Relaxed surfaces of Ca6SnO8 (Fm-3m)

Miller indices refer to the conventional cell with roughly a = 9.6 Å. A slab's termination, or an adsorbate's site, needn't be the most stable one. Unless it was free, the lattice is the bulk crystal's, which may come from another functional.

A (111) slab (24 Ca, 32 O and 4 Sn atoms), relaxed in RPBE:
60
Lattice="6.8658 0 0 0 11.892 0 0 0 26.2319" pbc="T T F"
Ca 1.73 1.223 7.815
Ca 6.745 9.933 7.812
Ca 1.931 6.826 7.855
O 0.253 8.031 8.749
O 1.495 11.08 8.784
O 3.262 1.9 9.041
O 0.075 1.785 9.092
O 1.819 5.146 9.147
O 3.374 7.769 9.143
O 5.362 10.875 9.129
O 4.977 5.103 9.219
Ca 5.085 2.977 9.959
Ca 3.49 0.003 10.274
Sn 6.832 0.037 10.311
Sn 3.475 5.923 10.346
Ca 6.785 5.925 10.308
Ca 1.753 3.065 10.387
Ca 5.091 8.828 10.352
Ca 1.736 8.886 10.428
O 1.508 0.814 11.523
O 5.325 0.856 11.511
O 0.037 10.145 11.503
O 3.402 4.202 11.585
O 1.934 6.853 11.581
O 4.957 6.87 11.612
O 0 3.98 11.715
O 3.442 9.909 11.728
Ca 6.828 2.027 13.034
Ca 5.111 4.886 13.084
Ca 1.678 5.024 13.148
Ca 1.741 10.937 13.123
Ca 5.174 10.865 13.109
Ca 3.395 7.883 13.197
O 0.009 0.001 14.504
O 3.433 5.93 14.516
O 1.524 3.04 14.62
O 6.834 5.708 14.647
O 5.367 3.057 14.651
O 1.892 9.054 14.721
O 4.941 9.096 14.709
O 3.47 11.657 14.728
Ca 5.169 1.024 15.804
Ca 5.186 6.845 15.845
Ca 1.658 1.082 15.88
Sn 0.042 3.987 15.886
Ca 3.352 3.985 15.924
Sn 3.399 9.873 15.921
Ca 0.057 9.907 15.958
Ca 1.652 6.933 16.273
O 1.544 4.807 17.013
O 6.807 2.141 17.089
O 5.252 4.764 17.085
O 3.508 8.125 17.14
O 1.929 10.927 17.103
O 6.694 8.01 17.191
O 4.928 10.722 17.447
O 3.686 1.879 17.483
Ca 5.364 3.084 18.377
Ca 5.163 8.687 18.417
Ca 3.312 11.869 18.42

A (111) slab with H added as an adsorbate (24 Ca, 1 H, 32 O and 4 Sn atoms, net moment 0.7 μB), relaxed in RPBE with the first 41 atoms held:
61
Lattice="6.8658 0 0 0 11.892 0 0 0 26.2319" pbc="T T F"
Ca 1.73 1.223 6.565
Ca 1.931 6.826 6.605
Ca 6.745 9.933 6.562
O 0.253 8.031 7.499
O 1.495 11.08 7.534
O 0.075 1.785 7.842
O 3.262 1.9 7.791
O 1.819 5.146 7.897
O 3.374 7.769 7.893
O 5.362 10.875 7.879
O 4.977 5.103 7.969
Ca 5.085 2.977 8.709
Ca 3.49 0.003 9.024
Sn 6.832 0.037 9.061
Ca 1.753 3.065 9.137
Sn 3.475 5.923 9.096
Ca 6.785 5.925 9.058
Ca 5.091 8.828 9.102
Ca 1.736 8.886 9.178
O 1.508 0.814 10.273
O 5.325 0.856 10.261
O 3.402 4.202 10.335
O 1.934 6.853 10.331
O 0.037 10.145 10.253
O 4.957 6.87 10.362
O 0 3.98 10.465
O 3.442 9.909 10.478
Ca 6.828 2.027 11.784
Ca 5.111 4.886 11.834
Ca 1.678 5.024 11.898
Ca 3.395 7.883 11.947
Ca 1.741 10.937 11.873
Ca 5.174 10.865 11.859
O 0.009 0.001 13.254
O 3.433 5.93 13.266
O 1.524 3.04 13.37
O 5.367 3.057 13.401
O 6.834 5.708 13.397
O 1.892 9.054 13.471
O 4.941 9.096 13.459
O 3.47 11.657 13.478
Ca 5.179 0.952 14.583
Ca 1.699 1.056 14.644
Ca 3.454 3.924 14.579
Sn 6.843 3.947 14.578
Ca 5.186 6.89 14.633
Ca 0.056 9.939 14.71
Sn 3.417 9.903 14.683
Ca 1.681 7.087 14.957
O 6.85 2.227 15.835
O 5.305 4.734 15.836
O 1.623 4.859 15.81
O 6.71 8.025 15.94
O 3.536 8.145 15.903
O 1.942 10.939 15.855
O 3.651 1.909 16.125
O 4.929 10.781 16.094
H 1.483 4.565 16.722
Ca 3.315 0.007 17.241
Ca 5.296 3.004 17.176
Ca 5.195 8.8 17.207

A (111) slab with H added as an adsorbate (24 Ca, 1 H, 32 O and 4 Sn atoms), relaxed in RPBE with the first 41 atoms held:
61
Lattice="6.8658 0 0 0 11.892 0 0 0 26.2319" pbc="T T F"
Ca 1.73 1.223 6.565
Ca 1.931 6.826 6.605
Ca 6.745 9.933 6.562
O 0.253 8.031 7.499
O 1.495 11.08 7.534
O 0.075 1.785 7.842
O 3.262 1.9 7.791
O 1.819 5.146 7.897
O 3.374 7.769 7.893
O 5.362 10.875 7.879
O 4.977 5.103 7.969
Ca 5.085 2.977 8.709
Ca 3.49 0.003 9.024
Sn 6.832 0.037 9.061
Ca 1.753 3.065 9.137
Sn 3.475 5.923 9.096
Ca 6.785 5.925 9.058
Ca 5.091 8.828 9.102
Ca 1.736 8.886 9.178
O 1.508 0.814 10.273
O 5.325 0.856 10.261
O 3.402 4.202 10.335
O 1.934 6.853 10.331
O 0.037 10.145 10.253
O 4.957 6.87 10.362
O 0 3.98 10.465
O 3.442 9.909 10.478
Ca 6.828 2.027 11.784
Ca 5.111 4.886 11.834
Ca 1.678 5.024 11.898
Ca 3.395 7.883 11.947
Ca 1.741 10.937 11.873
Ca 5.174 10.865 11.859
O 0.009 0.001 13.254
O 3.433 5.93 13.266
O 1.524 3.04 13.37
O 5.367 3.057 13.401
O 6.834 5.708 13.397
O 1.892 9.054 13.471
O 4.941 9.096 13.459
O 3.47 11.657 13.478
Ca 5.159 1.037 14.546
Ca 1.67 1.084 14.631
Sn 0.038 3.975 14.647
Ca 5.15 6.794 14.61
Ca 3.351 3.931 14.715
Sn 3.401 9.9 14.665
Ca 0.054 9.974 14.728
Ca 1.758 6.888 14.757
O 1.537 4.89 15.725
O 6.813 2.155 15.832
O 5.26 4.762 15.849
O 3.493 8.092 15.845
O 1.913 10.911 15.847
O 4.887 10.688 16.137
O 3.669 1.889 16.174
O 6.685 7.928 16.176
H 0.237 7.276 16.766
Ca 3.265 0.025 17.23
Ca 5.358 3.044 17.17
Ca 4.883 8.801 17.303
